Relaxed surfaces of Cd4TeS3 (I-42m)

Miller indices refer to the conventional cell with roughly a = 6.0 Å, c = 12.0 Å. A slab's termination, or an adsorbate's site, needn't be the most stable one. Unless it was free, the lattice is the bulk crystal's, which may come from another functional.

A (110) slab (12 Cd, 9 S and 3 Te atoms), relaxed in r2SCAN+rVV10 with the first 8 atoms held:
24
Lattice="7.3506 0 0 -2.4147 6.9427 0 0 0 25.1819" pbc="T T F"
S 0 0 11.449
Cd -0.151 2.531 11.449
Te 2.468 3.471 11.449
Cd 2.496 6.253 11.449
Cd -1.119 6.022 13.425
S 3.675 0 13.579
S -1.207 3.471 13.579
Cd 3.763 2.55 13.733
Te -2.297 6.859 6.841
S 2.493 3.453 7.062
Cd 0.337 2.493 7.761
Cd 2.692 5.805 7.761
Cd 3.727 2.576 9.061
Cd -1.229 6.1 9.319
S 3.621 0.038 9.376
S 6.089 3.51 9.376
Te 7.327 0.017 15.687
Cd 0.011 2.797 15.746
S 2.472 3.469 15.744
Cd 2.297 6.014 15.746
Cd 4.048 2.348 17.348
Cd -0.777 5.778 17.525
S -1.126 3.38 17.929
S 1.373 6.895 17.929

A (102) slab (20 Cd, 15 S and 5 Te atoms), relaxed in r2SCAN+rVV10:
40
Lattice="6.0235 0 0 0 16.9908 0 0 0 23.1587" pbc="T T F"
Te 3.053 2.093 6.872
S 2.955 14.737 7.236
S 3.052 6.26 7.268
S 3.085 10.694 7.291
Cd 2.116 8.482 7.716
Cd 1.671 4.282 7.813
Cd 1.793 16.838 7.816
Cd 1.774 12.678 7.927
Cd 4.495 14.826 9.226
Cd 4.402 2.054 9.331
Cd 4.35 6.154 9.432
Te 5.922 8.467 9.381
S 5.892 16.956 9.404
S 5.906 4.134 9.527
Cd 4.272 10.73 9.518
S 5.892 12.705 9.526
Cd 1.276 0.075 11.513
S 2.916 2.057 11.459
Cd 1.507 4.203 11.517
S 2.948 6.314 11.579
Cd 1.507 8.425 11.642
Cd 1.276 12.553 11.645
Te 2.939 14.809 11.579
S 2.916 10.571 11.7
Cd 4.272 1.898 13.641
S 5.906 8.494 13.631
S 5.892 16.913 13.633
Cd 4.35 6.474 13.727
Te 5.922 4.16 13.778
Cd 4.402 10.574 13.827
S 5.892 12.663 13.755
Cd 4.495 14.792 13.933
Cd 1.774 16.94 15.231
Cd 1.671 8.346 15.346
Cd 1.793 12.78 15.343
Cd 2.116 4.146 15.443
S 3.085 1.933 15.868
S 3.052 6.368 15.89
S 2.955 14.882 15.923
Te 3.053 10.535 16.286

A (001) slab (12 Cd, 9 S and 3 Te atoms), relaxed in r2SCAN+rVV10 with the first 14 atoms held:
24
Lattice="6.0235 0 0 0 6.0235 0 0 0 32.3525" pbc="T T F"
S 0 0 11.591
Te 3.012 3.012 11.591
Cd 1.397 1.397 13.181
Cd 4.626 4.626 13.181
S 3.012 0 14.587
S 0 3.012 14.587
Cd 4.409 1.615 15.993
Cd 1.615 4.409 15.993
Te 0 0 17.582
S 3.012 3.012 17.582
Cd 1.615 1.615 19.172
Cd 4.409 4.409 19.172
S 3.012 0 20.578
S 0 3.012 20.578
Cd 1.595 1.595 8.361
S 5.867 3.135 8.531
S 3.135 5.867 8.531
Cd 4.609 1.386 9.98
Cd 1.386 4.609 9.98
Cd 4.553 1.456 22.002
Cd 1.456 4.553 22.002
S 5.838 5.838 23.474
Cd 1.456 1.456 23.823
Te 3.302 3.302 23.799

A (103) slab (32 Cd, 24 S and 8 Te atoms), relaxed in r2SCAN+rVV10 with the first 22 atoms held:
64
Lattice="11.2515 0 0 3.2247 11.6073 0 0 0 27.6946" pbc="T T F"
Cd 4.669 0.379 11.751
Cd 6.281 6.182 11.751
Te 7.992 4.031 12.183
Te 9.604 9.835 12.183
Cd 10.567 4.992 12.615
Cd 12.179 10.795 12.615
S 12.005 2.916 13.015
S 13.618 8.72 13.015
Cd 3.173 3.694 13.295
Cd 4.785 9.498 13.295
S 4.767 1.801 13.847
S 6.38 7.605 13.847
Cd 7.109 2.601 14.4
Cd 8.722 8.404 14.4
S 8.781 0.686 14.679
S 10.393 6.49 14.679
Cd 11.083 1.722 15.079
Cd 12.696 7.526 15.079
Te 3.155 5.375 15.512
Te 4.767 11.179 15.512
Cd 4.118 0.532 15.944
Cd 5.73 6.335 15.944
S 6.36 10.964 7.118
S 10.383 9.566 7.932
S 8.853 3.652 7.959
Cd 8.511 11.161 8.078
Te 1.611 2.353 8.418
Te 3.198 8.206 8.497
Cd 7.798 5.594 8.705
Cd 12.565 10.127 8.923
Cd 11.096 4.316 9.003
Cd 5.442 9.772 9
S 5.623 1.584 9.694
Cd 3.801 3.314 9.691
S 7.092 7.574 9.752
Cd 9.611 8.245 9.905
Cd 8.043 2.267 9.974
S 9.689 0.431 10.527
S 11.193 6.292 10.525
Cd 2.358 7.201 10.928
Cd 0.826 1.323 10.951
S 5.587 10.933 11.345
S 3.945 5.168 11.352
S 7.172 4.252 16.345
S 8.811 10.055 16.346
Cd 9.543 5.218 16.747
Cd 11.185 10.933 16.762
S 11.137 3.217 17.116
S 12.785 8.911 17.221
Cd 2.251 3.873 17.722
Cd 3.892 9.824 17.781
S 5.733 7.968 17.928
S 3.943 2.029 18.016
Cd 6.4 2.559 18.018
Cd 10.434 1.422 18.701
Cd 8.278 9.019 18.682
Cd 11.889 7.132 18.759
Cd 4.128 6.619 18.984
Te 9.313 6.474 19.206
Te 7.871 0.663 19.254
Cd 3.138 0.121 19.64
S 3.931 11.381 19.733
S 2.257 5.455 19.76
S 8.12 10.472 20.593
